Relaxed structures from a DFT study of these cases:
- a 2-atom Rh cluster on bare β-Mo2N(001)
- a single Rh adatom on bare β-Mo2N(001)
- a 3-atom Rh cluster on bare β-Mo2N(001)
- a 4-atom Rh cluster on bare β-Mo2N(001)
- a 5-atom Rh cluster on bare β-Mo2N(001)
- a 6-atom Rh cluster on bare β-Mo2N(001)

They can include metastable forms and reference structures, such as a clean host or a free molecule. Learned potentials proposed many of the starting structures, and made any amorphous part.

A slab (Mo64N32Rh2, net moment 0.5 μB), relaxed in r2SCAN+rVV10 with the first 48 atoms held:
98
Lattice="12.0144 0 0 0 12.0144 0 0 0 24.9" pbc="T T F"
Mo 3.004 0 2
Mo 9.011 0 2
Mo 0 3.004 2
Mo 6.007 3.004 2
Mo 3.004 6.007 2
Mo 9.011 6.007 2
Mo 0 9.011 2
Mo 6.007 9.011 2
N 4.505 1.502 2.11
N 10.513 1.502 2.11
N 1.502 4.505 2.11
N 7.509 4.505 2.11
N 4.505 7.509 2.11
N 10.513 7.509 2.11
N 1.502 10.513 2.11
N 7.509 10.513 2.11
Mo 0 0 2.221
Mo 6.007 0 2.221
Mo 3.004 3.004 2.221
Mo 9.011 3.004 2.221
Mo 0 6.007 2.221
Mo 6.007 6.007 2.221
Mo 3.004 9.011 2.221
Mo 9.011 9.011 2.221
Mo 1.502 1.502 3.975
Mo 7.509 1.502 3.975
Mo 4.505 4.505 3.975
Mo 10.513 4.505 3.975
Mo 1.502 7.509 3.975
Mo 7.509 7.509 3.975
Mo 4.505 10.513 3.975
Mo 10.513 10.513 3.975
N 3.004 0 4.085
N 9.011 0 4.085
N 0 3.004 4.085
N 6.007 3.004 4.085
N 3.004 6.007 4.085
N 9.011 6.007 4.085
N 0 9.011 4.085
N 6.007 9.011 4.085
Mo 4.505 1.502 4.196
Mo 10.513 1.502 4.196
Mo 1.502 4.505 4.196
Mo 7.509 4.505 4.196
Mo 4.505 7.509 4.196
Mo 10.513 7.509 4.196
Mo 1.502 10.513 4.196
Mo 7.509 10.513 4.196
N 1.499 1.514 6.112
N 7.514 1.506 6.076
N 4.487 4.511 6.073
N 10.511 4.51 6.075
N 1.49 7.522 6.07
N 7.499 7.505 6.076
N 4.507 10.508 6.06
N 10.508 10.505 6.069
Mo 6.058 11.975 6.114
Mo 3.033 2.996 6.213
Mo 9.007 2.997 6.183
Mo 5.998 6.006 6.175
Mo 11.976 6.038 6.168
Mo 3.007 9.006 6.175
Mo 9.004 9.008 6.164
Mo 12.007 12.01 6.158
Mo 6.027 3.043 6.259
Mo 12.009 2.993 6.325
Mo 2.982 6.026 6.278
Mo 9.027 6.034 6.291
Mo 6.01 9.018 6.298
Mo 11.998 9.006 6.297
Mo 2.947 11.981 6.282
Mo 9.014 12.002 6.285
Mo 1.507 10.508 7.949
Mo 4.633 1.399 8.041
Mo 10.507 1.519 7.958
Mo 7.463 4.468 8.024
Mo 1.46 4.586 7.965
Mo 4.491 7.493 7.957
Mo 10.492 7.521 7.965
Mo 4.445 10.531 8.047
Mo 7.511 10.513 7.956
Mo 1.412 1.304 8.142
Mo 7.449 1.621 8.088
Mo 10.507 4.521 8.061
Mo 4.649 4.59 8.092
Mo 1.503 7.487 8.053
Mo 7.541 7.546 8.061
Mo 10.486 10.511 8.052
N 2.945 3.338 8.294
N 6.057 11.94 8.285
N 9.052 3.009 8.354
N 6.083 6.111 8.362
N 11.94 6.068 8.385
N 2.987 9.002 8.353
N 9.021 9.024 8.379
N 11.947 11.953 8.393
Rh 5.741 2.906 9.709
Rh 3.022 2.096 9.82

A slab (Mo64N32Rh2), relaxed in RPBE with the first 48 atoms held:
98
Lattice="12.0144 0 0 0 12.0144 0 0 0 24.9" pbc="T T F"
Mo 3.004 0 2
Mo 9.011 0 2
Mo 0 3.004 2
Mo 6.007 3.004 2
Mo 3.004 6.007 2
Mo 9.011 6.007 2
Mo 0 9.011 2
Mo 6.007 9.011 2
N 4.505 1.502 2.11
N 10.513 1.502 2.11
N 1.502 4.505 2.11
N 7.509 4.505 2.11
N 4.505 7.509 2.11
N 10.513 7.509 2.11
N 1.502 10.513 2.11
N 7.509 10.513 2.11
Mo 0 0 2.221
Mo 6.007 0 2.221
Mo 3.004 3.004 2.221
Mo 9.011 3.004 2.221
Mo 0 6.007 2.221
Mo 6.007 6.007 2.221
Mo 3.004 9.011 2.221
Mo 9.011 9.011 2.221
Mo 1.502 1.502 3.975
Mo 7.509 1.502 3.975
Mo 4.505 4.505 3.975
Mo 10.513 4.505 3.975
Mo 1.502 7.509 3.975
Mo 7.509 7.509 3.975
Mo 4.505 10.513 3.975
Mo 10.513 10.513 3.975
N 3.004 0 4.085
N 9.011 0 4.085
N 0 3.004 4.085
N 6.007 3.004 4.085
N 3.004 6.007 4.085
N 9.011 6.007 4.085
N 0 9.011 4.085
N 6.007 9.011 4.085
Mo 4.505 1.502 4.196
Mo 10.513 1.502 4.196
Mo 1.502 4.505 4.196
Mo 7.509 4.505 4.196
Mo 4.505 7.509 4.196
Mo 10.513 7.509 4.196
Mo 1.502 10.513 4.196
Mo 7.509 10.513 4.196
N 7.516 1.507 6.125
N 4.494 4.504 6.127
N 10.511 4.511 6.123
N 1.493 7.519 6.121
N 7.5 7.507 6.127
N 4.506 10.513 6.112
N 10.513 10.507 6.123
N 1.505 1.512 6.158
Mo 5.997 5.999 6.25
Mo 11.989 6.026 6.238
Mo 3 9.011 6.246
Mo 9.006 9.003 6.239
Mo 0.009 12.009 6.239
Mo 6.052 11.989 6.202
Mo 3.041 2.984 6.303
Mo 6.023 3.034 6.306
Mo 9.006 2.999 6.254
Mo 2.984 6.019 6.34
Mo 9.032 6.041 6.338
Mo 2.956 11.98 6.335
Mo 9.021 12.007 6.338
Mo 0.002 3.006 6.372
Mo 6.009 9.016 6.352
Mo 12.006 9.013 6.353
Mo 10.512 1.514 8.056
Mo 7.45 4.453 8.138
Mo 10.495 4.521 8.134
Mo 1.473 4.556 8.073
Mo 1.503 7.497 8.128
Mo 4.49 7.49 8.054
Mo 7.53 7.53 8.137
Mo 10.494 7.518 8.063
Mo 1.513 10.518 8.06
Mo 4.47 10.526 8.124
Mo 7.516 10.519 8.057
Mo 10.494 10.522 8.129
Mo 1.427 1.398 8.211
Mo 4.6 1.462 8.152
Mo 7.432 1.583 8.169
Mo 4.61 4.528 8.176
N 6.034 11.946 8.41
N 9.05 2.993 8.453
N 2.925 3.222 8.471
N 6.045 6.09 8.461
N 11.963 6.05 8.484
N 2.991 9.01 8.462
N 9.02 9.02 8.484
N 11.976 11.975 8.496
Rh 5.879 2.957 9.875
Rh 3.085 1.966 10.062

A slab (Mo64N32Rh2, net moment 2 μB), relaxed in r2SCAN+rVV10 with the first 48 atoms held:
98
Lattice="12.0144 0 0 0 12.0144 0 0 0 24.9" pbc="T T F"
Mo 3.004 0 2
Mo 9.011 0 2
Mo 0 3.004 2
Mo 6.007 3.004 2
Mo 3.004 6.007 2
Mo 9.011 6.007 2
Mo 0 9.011 2
Mo 6.007 9.011 2
N 4.505 1.502 2.11
N 10.513 1.502 2.11
N 1.502 4.505 2.11
N 7.509 4.505 2.11
N 4.505 7.509 2.11
N 10.513 7.509 2.11
N 1.502 10.513 2.11
N 7.509 10.513 2.11
Mo 0 0 2.221
Mo 6.007 0 2.221
Mo 3.004 3.004 2.221
Mo 9.011 3.004 2.221
Mo 0 6.007 2.221
Mo 6.007 6.007 2.221
Mo 3.004 9.011 2.221
Mo 9.011 9.011 2.221
Mo 1.502 1.502 3.975
Mo 7.509 1.502 3.975
Mo 4.505 4.505 3.975
Mo 10.513 4.505 3.975
Mo 1.502 7.509 3.975
Mo 7.509 7.509 3.975
Mo 4.505 10.513 3.975
Mo 10.513 10.513 3.975
N 3.004 0 4.085
N 9.011 0 4.085
N 0 3.004 4.085
N 6.007 3.004 4.085
N 3.004 6.007 4.085
N 9.011 6.007 4.085
N 0 9.011 4.085
N 6.007 9.011 4.085
Mo 4.505 1.502 4.196
Mo 10.513 1.502 4.196
Mo 1.502 4.505 4.196
Mo 7.509 4.505 4.196
Mo 4.505 7.509 4.196
Mo 10.513 7.509 4.196
Mo 1.502 10.513 4.196
Mo 7.509 10.513 4.196
N 1.508 1.492 6.074
N 7.505 1.5 6.07
N 4.503 4.502 6.07
N 10.51 4.505 6.074
N 1.5 7.509 6.071
N 7.507 7.508 6.073
N 4.495 10.52 6.073
N 10.513 10.511 6.07
Mo 6.004 0.006 6.18
Mo 3.01 2.999 6.18
Mo 9.01 3.013 6.166
Mo 6.016 6.007 6.164
Mo 12.005 6.007 6.167
Mo 2.997 9.014 6.179
Mo 9.01 9.001 6.165
Mo 0.004 12.008 6.179
Mo 3.002 -0.001 6.308
Mo 0.014 2.986 6.288
Mo 5.976 2.973 6.281
Mo 3.003 6.007 6.303
Mo 9.008 6.005 6.297
Mo 0.029 9.04 6.281
Mo 5.989 9.025 6.287
Mo 9.009 12.012 6.303
Mo 4.507 1.504 7.967
Mo 10.515 1.51 7.962
Mo 1.491 4.502 7.961
Mo 7.517 4.512 8.032
Mo 4.515 7.511 7.962
Mo 10.505 7.5 8.031
Mo 1.499 10.51 7.967
Mo 7.506 10.501 7.961
Mo 1.487 1.516 8.06
Mo 7.494 1.501 8.059
Mo 4.502 4.492 8.058
Mo 10.505 4.511 8.091
Mo 1.5 7.524 8.059
Mo 7.517 7.5 8.093
Mo 4.517 10.5 8.059
Mo 10.527 10.513 8.059
N 9.016 2.96 8.312
N 0.043 6 8.313
N 5.964 6.011 8.309
N 9.005 9.053 8.309
N 0.006 -0.001 8.366
N 6.001 0 8.365
N 3.003 2.997 8.366
N 3.003 9.017 8.366
Rh 9.007 6.014 9.59
Rh 8.922 6.117 11.947

A slab (Mo64N32Rh2, net moment 1.6 μB), relaxed in RPBE with the first 48 atoms held:
98
Lattice="12.0144 0 0 0 12.0144 0 0 0 24.9" pbc="T T F"
Mo 3.004 0 2
Mo 9.011 0 2
Mo 0 3.004 2
Mo 6.007 3.004 2
Mo 3.004 6.007 2
Mo 9.011 6.007 2
Mo 0 9.011 2
Mo 6.007 9.011 2
N 4.505 1.502 2.11
N 10.513 1.502 2.11
N 1.502 4.505 2.11
N 7.509 4.505 2.11
N 4.505 7.509 2.11
N 10.513 7.509 2.11
N 1.502 10.513 2.11
N 7.509 10.513 2.11
Mo 0 0 2.221
Mo 6.007 0 2.221
Mo 3.004 3.004 2.221
Mo 9.011 3.004 2.221
Mo 0 6.007 2.221
Mo 6.007 6.007 2.221
Mo 3.004 9.011 2.221
Mo 9.011 9.011 2.221
Mo 1.502 1.502 3.975
Mo 7.509 1.502 3.975
Mo 4.505 4.505 3.975
Mo 10.513 4.505 3.975
Mo 1.502 7.509 3.975
Mo 7.509 7.509 3.975
Mo 4.505 10.513 3.975
Mo 10.513 10.513 3.975
N 3.004 0 4.085
N 9.011 0 4.085
N 0 3.004 4.085
N 6.007 3.004 4.085
N 3.004 6.007 4.085
N 9.011 6.007 4.085
N 0 9.011 4.085
N 6.007 9.011 4.085
Mo 4.505 1.502 4.196
Mo 10.513 1.502 4.196
Mo 1.502 4.505 4.196
Mo 7.509 4.505 4.196
Mo 4.505 7.509 4.196
Mo 10.513 7.509 4.196
Mo 1.502 10.513 4.196
Mo 7.509 10.513 4.196
N 1.51 1.494 6.124
N 7.509 1.504 6.123
N 4.507 4.506 6.122
N 10.513 4.505 6.127
N 1.5 7.509 6.122
N 7.508 7.51 6.127
N 4.497 10.521 6.124
N 10.512 10.511 6.122
Mo 6.002 0.009 6.247
Mo 3.012 2.999 6.247
Mo 9.016 3.015 6.247
Mo 6.019 6.013 6.247
Mo 12.003 6.002 6.247
Mo 2.995 9.016 6.247
Mo 9.005 8.999 6.247
Mo 0.005 12.006 6.247
Mo 0.014 2.99 6.347
Mo 5.976 2.973 6.331
Mo 9.011 6.007 6.344
Mo 0.031 9.042 6.33
Mo 5.993 9.025 6.346
Mo 3.003 0 6.361
Mo 9.011 0 6.358
Mo 3.003 6.007 6.358
Mo 1.482 1.521 8.134
Mo 4.515 1.512 8.063
Mo 7.491 1.499 8.133
Mo 10.518 1.505 8.059
Mo 1.499 4.5 8.06
Mo 4.502 4.487 8.133
Mo 7.551 4.547 8.144
Mo 1.504 7.527 8.133
Mo 4.509 7.514 8.06
Mo 10.471 7.467 8.144
Mo 1.492 10.503 8.063
Mo 4.524 10.493 8.133
Mo 7.504 10.509 8.06
Mo 10.531 10.515 8.133
Mo 10.478 4.539 8.18
Mo 7.543 7.474 8.182
N 9.018 2.951 8.425
N 0.052 6 8.425
N 5.955 6.013 8.423
N 9.005 9.063 8.423
N 5.996 0.002 8.477
N 3.005 2.992 8.478
N 3.002 9.022 8.477
N 0.011 12.013 8.478
Rh 9.007 6.011 9.819
Rh 8.973 6.056 12.146

A slab (Mo64N32Rh3, net moment 0.5 μB), relaxed in PBEsol with the first 48 atoms held:
99
Lattice="12.0144 0 0 0 12.0144 0 0 0 24.9" pbc="T T F"
Mo 3.004 0 2
Mo 9.011 0 2
Mo 0 3.004 2
Mo 6.007 3.004 2
Mo 3.004 6.007 2
Mo 9.011 6.007 2
Mo 0 9.011 2
Mo 6.007 9.011 2
N 4.505 1.502 2.11
N 10.513 1.502 2.11
N 1.502 4.505 2.11
N 7.509 4.505 2.11
N 4.505 7.509 2.11
N 10.513 7.509 2.11
N 1.502 10.513 2.11
N 7.509 10.513 2.11
Mo 0 0 2.221
Mo 6.007 0 2.221
Mo 3.004 3.004 2.221
Mo 9.011 3.004 2.221
Mo 0 6.007 2.221
Mo 6.007 6.007 2.221
Mo 3.004 9.011 2.221
Mo 9.011 9.011 2.221
Mo 1.502 1.502 3.975
Mo 7.509 1.502 3.975
Mo 4.505 4.505 3.975
Mo 10.513 4.505 3.975
Mo 1.502 7.509 3.975
Mo 7.509 7.509 3.975
Mo 4.505 10.513 3.975
Mo 10.513 10.513 3.975
N 3.004 0 4.085
N 9.011 0 4.085
N 0 3.004 4.085
N 6.007 3.004 4.085
N 3.004 6.007 4.085
N 9.011 6.007 4.085
N 0 9.011 4.085
N 6.007 9.011 4.085
Mo 4.505 1.502 4.196
Mo 10.513 1.502 4.196
Mo 1.502 4.505 4.196
Mo 7.509 4.505 4.196
Mo 4.505 7.509 4.196
Mo 10.513 7.509 4.196
Mo 1.502 10.513 4.196
Mo 7.509 10.513 4.196
Mo 5.984 0.023 6.085
N 1.495 1.506 6.053
N 7.51 1.506 6.056
Mo 2.99 3.017 6.148
N 4.501 4.512 6.053
N 10.517 4.498 6.053
Mo 0.014 5.993 6.148
N 1.509 7.504 6.053
N 7.508 7.504 6.056
Mo 9.033 8.988 6.081
N 4.501 10.512 6.056
N 10.517 10.513 6.056
Mo 9.082 0.071 6.218
Mo 9.009 2.994 6.167
Mo 6.009 6.017 6.168
Mo 5.937 8.941 6.218
Mo 3.013 9.012 6.167
Mo 12.005 12.013 6.168
Mo 2.998 0.011 6.261
Mo 0.019 3.022 6.263
Mo 5.997 3.01 6.261
Mo 2.986 5.989 6.263
Mo 9.022 6.001 6.261
Mo 0.007 9.002 6.261
Mo 4.503 1.504 7.933
Mo 1.501 4.505 7.949
Mo 10.513 7.507 7.933
Mo 1.521 1.506 8.024
Mo 10.479 1.47 8.022
Mo 4.502 4.486 8.024
Mo 7.509 4.505 7.956
Mo 10.516 4.526 8.024
Mo 1.482 7.506 8.024
Mo 4.538 7.542 8.022
Mo 1.502 10.512 7.956
Mo 7.51 10.511 7.999
Mo 7.607 1.47 8.065
Mo 7.409 7.539 8.065
Mo 4.539 10.415 8.065
Mo 10.484 10.614 8.065
N 5.944 0.063 8.159
N 9.073 8.949 8.154
N 0.047 0.018 8.314
N 2.986 3.021 8.319
N 9.027 3.05 8.312
N 0.017 5.99 8.319
N 5.99 5.96 8.313
N 2.958 8.995 8.312
Rh 6.224 9.226 9.642
Rh 8.796 11.797 9.642
Rh 7.514 10.508 11.179

A slab (Mo64N32Rh3), relaxed in PBEsol with the first 48 atoms held:
99
Lattice="12.0144 0 0 0 12.0144 0 0 0 24.9" pbc="T T F"
Mo 3.004 0 2
Mo 9.011 0 2
Mo 0 3.004 2
Mo 6.007 3.004 2
Mo 3.004 6.007 2
Mo 9.011 6.007 2
Mo 0 9.011 2
Mo 6.007 9.011 2
N 4.505 1.502 2.11
N 10.513 1.502 2.11
N 1.502 4.505 2.11
N 7.509 4.505 2.11
N 4.505 7.509 2.11
N 10.513 7.509 2.11
N 1.502 10.513 2.11
N 7.509 10.513 2.11
Mo 0 0 2.221
Mo 6.007 0 2.221
Mo 3.004 3.004 2.221
Mo 9.011 3.004 2.221
Mo 0 6.007 2.221
Mo 6.007 6.007 2.221
Mo 3.004 9.011 2.221
Mo 9.011 9.011 2.221
Mo 1.502 1.502 3.975
Mo 7.509 1.502 3.975
Mo 4.505 4.505 3.975
Mo 10.513 4.505 3.975
Mo 1.502 7.509 3.975
Mo 7.509 7.509 3.975
Mo 4.505 10.513 3.975
Mo 10.513 10.513 3.975
N 3.004 0 4.085
N 9.011 0 4.085
N 0 3.004 4.085
N 6.007 3.004 4.085
N 3.004 6.007 4.085
N 9.011 6.007 4.085
N 0 9.011 4.085
N 6.007 9.011 4.085
Mo 4.505 1.502 4.196
Mo 10.513 1.502 4.196
Mo 1.502 4.505 4.196
Mo 7.509 4.505 4.196
Mo 4.505 7.509 4.196
Mo 10.513 7.509 4.196
Mo 1.502 10.513 4.196
Mo 7.509 10.513 4.196
Mo 5.956 0.037 6.146
N 1.501 1.498 6.057
N 7.512 1.482 6.096
Mo 2.956 3.051 6.118
N 4.506 4.509 6.053
N 10.511 4.5 6.053
Mo 6.004 6.006 6.147
Mo 12.013 6.008 6.137
N 1.505 7.511 6.053
N 7.528 7.494 6.051
N 4.521 10.503 6.074
N 10.526 10.494 6.053
Mo 0.007 0.001 6.155
Mo 6.047 3.025 6.23
Mo 9.007 2.992 6.16
Mo 3.011 9.021 6.162
Mo 9.052 8.974 6.152
Mo 2.983 11.975 6.23
Mo 12.011 3.017 6.255
Mo 2.99 6.012 6.252
Mo 9.044 6.021 6.252
Mo 6.029 8.983 6.253
Mo 12.007 8.982 6.253
Mo 9.043 12.005 6.262
Mo 10.507 1.483 7.946
Mo 1.49 4.518 7.941
Mo 4.523 7.515 7.94
Mo 10.538 7.482 7.948
Mo 7.587 10.442 7.924
Mo 7.457 4.473 8.004
Mo 10.517 4.502 8.021
Mo 1.498 7.492 8.022
Mo 7.534 7.499 8.019
Mo 10.532 10.484 8.023
Mo 1.542 10.561 8.014
Mo 1.56 1.421 8.06
Mo 7.557 1.645 8.107
Mo 4.412 1.656 8.146
Mo 4.57 4.454 8.054
Mo 4.385 10.43 8.08
N 6.162 11.759 8.131
N 9.077 3.039 8.336
N 2.918 3.085 8.259
N 6.005 6.048 8.283
N 12.01 6.001 8.32
N 2.95 8.931 8.336
N 9.093 8.933 8.338
N 11.979 12.013 8.294
Rh 3.144 0.038 9.637
Rh 6.006 2.969 9.681
Rh 5.787 0.36 9.894

A slab (Mo64N32Rh3), relaxed in PBEsol with the first 48 atoms held:
99
Lattice="12.0144 0 0 0 12.0144 0 0 0 24.9" pbc="T T F"
Mo 3.004 0 2
Mo 9.011 0 2
Mo 0 3.004 2
Mo 6.007 3.004 2
Mo 3.004 6.007 2
Mo 9.011 6.007 2
Mo 0 9.011 2
Mo 6.007 9.011 2
N 4.505 1.502 2.11
N 10.513 1.502 2.11
N 1.502 4.505 2.11
N 7.509 4.505 2.11
N 4.505 7.509 2.11
N 10.513 7.509 2.11
N 1.502 10.513 2.11
N 7.509 10.513 2.11
Mo 0 0 2.221
Mo 6.007 0 2.221
Mo 3.004 3.004 2.221
Mo 9.011 3.004 2.221
Mo 0 6.007 2.221
Mo 6.007 6.007 2.221
Mo 3.004 9.011 2.221
Mo 9.011 9.011 2.221
Mo 1.502 1.502 3.975
Mo 7.509 1.502 3.975
Mo 4.505 4.505 3.975
Mo 10.513 4.505 3.975
Mo 1.502 7.509 3.975
Mo 7.509 7.509 3.975
Mo 4.505 10.513 3.975
Mo 10.513 10.513 3.975
N 3.004 0 4.085
N 9.011 0 4.085
N 0 3.004 4.085
N 6.007 3.004 4.085
N 3.004 6.007 4.085
N 9.011 6.007 4.085
N 0 9.011 4.085
N 6.007 9.011 4.085
Mo 4.505 1.502 4.196
Mo 10.513 1.502 4.196
Mo 1.502 4.505 4.196
Mo 7.509 4.505 4.196
Mo 4.505 7.509 4.196
Mo 10.513 7.509 4.196
Mo 1.502 10.513 4.196
Mo 7.509 10.513 4.196
N 1.501 1.505 6.049
N 7.511 7.509 6.048
N 4.494 10.504 6.045
Mo 5.992 0 6.129
N 7.513 1.508 6.113
Mo 9.037 3.024 6.128
N 4.497 4.51 6.057
N 10.526 4.518 6.051
Mo 0.008 6.011 6.142
Mo 5.994 6.009 6.137
N 1.499 7.508 6.051
Mo 2.998 9.007 6.149
N 10.514 10.506 6.06
Mo 12.012 12.002 6.14
Mo 0.045 3.042 6.248
Mo 3 3.023 6.152
Mo 5.99 2.995 6.233
Mo 9.051 6.054 6.246
Mo 5.958 8.967 6.248
Mo 9.036 9.002 6.156
Mo 9.002 12.004 6.237
Mo 2.989 6.008 6.261
Mo 0.001 8.995 6.261
Mo 2.961 11.971 6.251
Mo 4.496 7.487 7.941
Mo 1.476 10.501 7.942
Mo 10.502 1.449 8.002
Mo 1.525 1.488 8.018
Mo 4.546 1.51 8.018
Mo 1.504 4.494 7.95
Mo 7.46 4.504 7.997
Mo 10.54 4.536 8.021
Mo 1.484 7.492 8.02
Mo 7.499 7.537 8.016
Mo 10.506 7.504 7.95
Mo 4.414 10.433 8.028
Mo 7.514 10.518 7.998
Mo 7.681 1.71 8.135
Mo 4.531 4.417 8.062
Mo 10.422 10.546 8.063
N 5.893 11.839 8.185
N 2.961 3.003 8.31
N 9.118 3.114 8.293
N 0.013 6.013 8.323
N 5.983 6.053 8.266
N 2.946 8.956 8.334
N 9.03 8.957 8.315
N 0.041 11.99 8.272
Rh 8.995 0.067 9.611
Rh 6.064 3.052 9.639
Rh 6.389 0.459 9.935

A slab (Mo64N32Rh3, net moment 0.7 μB), relaxed in PBEsol with the first 48 atoms held:
99
Lattice="12.0144 0 0 0 12.0144 0 0 0 24.9" pbc="T T F"
Mo 3.004 0 2
Mo 9.011 0 2
Mo 0 3.004 2
Mo 6.007 3.004 2
Mo 3.004 6.007 2
Mo 9.011 6.007 2
Mo 0 9.011 2
Mo 6.007 9.011 2
N 4.505 1.502 2.11
N 10.513 1.502 2.11
N 1.502 4.505 2.11
N 7.509 4.505 2.11
N 4.505 7.509 2.11
N 10.513 7.509 2.11
N 1.502 10.513 2.11
N 7.509 10.513 2.11
Mo 0 0 2.221
Mo 6.007 0 2.221
Mo 3.004 3.004 2.221
Mo 9.011 3.004 2.221
Mo 0 6.007 2.221
Mo 6.007 6.007 2.221
Mo 3.004 9.011 2.221
Mo 9.011 9.011 2.221
Mo 1.502 1.502 3.975
Mo 7.509 1.502 3.975
Mo 4.505 4.505 3.975
Mo 10.513 4.505 3.975
Mo 1.502 7.509 3.975
Mo 7.509 7.509 3.975
Mo 4.505 10.513 3.975
Mo 10.513 10.513 3.975
N 3.004 0 4.085
N 9.011 0 4.085
N 0 3.004 4.085
N 6.007 3.004 4.085
N 3.004 6.007 4.085
N 9.011 6.007 4.085
N 0 9.011 4.085
N 6.007 9.011 4.085
Mo 4.505 1.502 4.196
Mo 10.513 1.502 4.196
Mo 1.502 4.505 4.196
Mo 7.509 4.505 4.196
Mo 4.505 7.509 4.196
Mo 10.513 7.509 4.196
Mo 1.502 10.513 4.196
Mo 7.509 10.513 4.196
Mo 5.987 0.021 6.078
N 1.494 1.506 6.058
N 7.509 1.507 6.06
Mo 2.992 3.016 6.147
N 4.502 4.513 6.058
N 10.517 4.498 6.058
Mo 0.012 5.995 6.147
N 1.51 7.505 6.057
N 7.509 7.503 6.06
Mo 9.031 8.991 6.076
N 4.5 10.512 6.06
N 10.518 10.513 6.06
Mo 9.079 0.068 6.216
Mo 9.003 2.995 6.176
Mo 6.015 6.016 6.176
Mo 5.939 8.943 6.216
Mo 3.012 9.019 6.176
Mo 12.006 12.006 6.176
Mo 2.995 0.012 6.261
Mo 0.017 3.02 6.264
Mo 5.996 3.012 6.261
Mo 2.987 5.991 6.263
Mo 9.022 5.998 6.261
Mo 0.009 9 6.261
Mo 4.506 1.501 7.929
Mo 1.502 4.505 7.944
Mo 10.511 7.511 7.928
Mo 1.521 1.506 8.026
Mo 10.487 1.477 8.016
Mo 4.502 4.487 8.026
Mo 7.509 4.505 7.95
Mo 10.516 4.525 8.026
Mo 1.483 7.506 8.026
Mo 4.53 7.535 8.016
Mo 1.502 10.512 7.95
Mo 7.51 10.512 8.007
Mo 7.614 1.475 8.069
Mo 7.403 7.535 8.069
N 9.073 8.948 8.15
Mo 4.533 10.408 8.068
Mo 10.488 10.619 8.069
N 5.944 0.063 8.153
N 0.05 0.02 8.323
N 2.986 3.021 8.323
N 9.03 3.053 8.323
N 0.017 5.99 8.323
N 5.988 5.958 8.323
N 2.955 8.992 8.323
Rh 6.211 9.213 9.642
Rh 8.808 11.811 9.641
Rh 7.512 10.51 11.158

A slab (Mo64N32Rh3), relaxed in PBEsol with the first 48 atoms held:
99
Lattice="12.0144 0 0 0 12.0144 0 0 0 24.9" pbc="T T F"
Mo 3.004 0 2
Mo 9.011 0 2
Mo 0 3.004 2
Mo 6.007 3.004 2
Mo 3.004 6.007 2
Mo 9.011 6.007 2
Mo 0 9.011 2
Mo 6.007 9.011 2
N 4.505 1.502 2.11
N 10.513 1.502 2.11
N 1.502 4.505 2.11
N 7.509 4.505 2.11
N 4.505 7.509 2.11
N 10.513 7.509 2.11
N 1.502 10.513 2.11
N 7.509 10.513 2.11
Mo 0 0 2.221
Mo 6.007 0 2.221
Mo 3.004 3.004 2.221
Mo 9.011 3.004 2.221
Mo 0 6.007 2.221
Mo 6.007 6.007 2.221
Mo 3.004 9.011 2.221
Mo 9.011 9.011 2.221
Mo 1.502 1.502 3.975
Mo 7.509 1.502 3.975
Mo 4.505 4.505 3.975
Mo 10.513 4.505 3.975
Mo 1.502 7.509 3.975
Mo 7.509 7.509 3.975
Mo 4.505 10.513 3.975
Mo 10.513 10.513 3.975
N 3.004 0 4.085
N 9.011 0 4.085
N 0 3.004 4.085
N 6.007 3.004 4.085
N 3.004 6.007 4.085
N 9.011 6.007 4.085
N 0 9.011 4.085
N 6.007 9.011 4.085
Mo 4.505 1.502 4.196
Mo 10.513 1.502 4.196
Mo 1.502 4.505 4.196
Mo 7.509 4.505 4.196
Mo 4.505 7.509 4.196
Mo 10.513 7.509 4.196
Mo 1.502 10.513 4.196
Mo 7.509 10.513 4.196
N 10.512 4.51 6.043
N 1.491 7.511 6.043
N 7.513 7.508 6.043
N 10.514 10.501 6.044
Mo 12 0.003 6.131
N 1.509 1.529 6.085
N 7.521 1.497 6.074
Mo 9.019 2.992 6.139
N 4.501 4.517 6.074
Mo 5.996 6.016 6.138
Mo 11.975 6.025 6.111
Mo 3.007 8.998 6.13
Mo 9.027 8.972 6.111
N 4.533 10.519 6.084
Mo 3.033 0.029 6.224
Mo 9.054 0.006 6.241
Mo 2.942 3.094 6.212
Mo 3.01 6.05 6.242
Mo 11.973 8.97 6.235
Mo 6.098 11.951 6.208
Mo 12.007 2.984 6.262
Mo 6.055 3.052 6.275
Mo 9.008 6.005 6.264
Mo 5.989 9.004 6.261
Mo 4.493 1.479 7.8
Mo 10.55 1.511 7.915
Mo 7.508 4.504 7.932
Mo 4.515 7.548 7.915
Mo 10.514 7.51 7.935
Mo 1.506 10.517 7.932
Mo 10.535 4.495 8.01
Mo 1.557 4.648 8.044
Mo 1.427 7.508 8.009
Mo 7.5 7.532 8.009
Mo 10.51 10.436 8.009
Mo 7.649 10.567 8.046
Mo 1.399 1.248 8.088
Mo 7.677 1.505 8.102
Mo 4.509 4.678 8.103
Mo 4.256 10.414 8.088
N 9.055 3.049 8.306
N 11.956 6.015 8.297
N 6.055 6.053 8.306
N 2.904 8.892 8.318
N 9.017 8.954 8.297
N 11.893 11.912 8.32
Rh 5.706 0.02 9.346
Rh 3.025 2.701 9.333
N 2.978 4.651 9.335
N 7.655 11.989 9.337
Rh 3.145 0.144 9.713
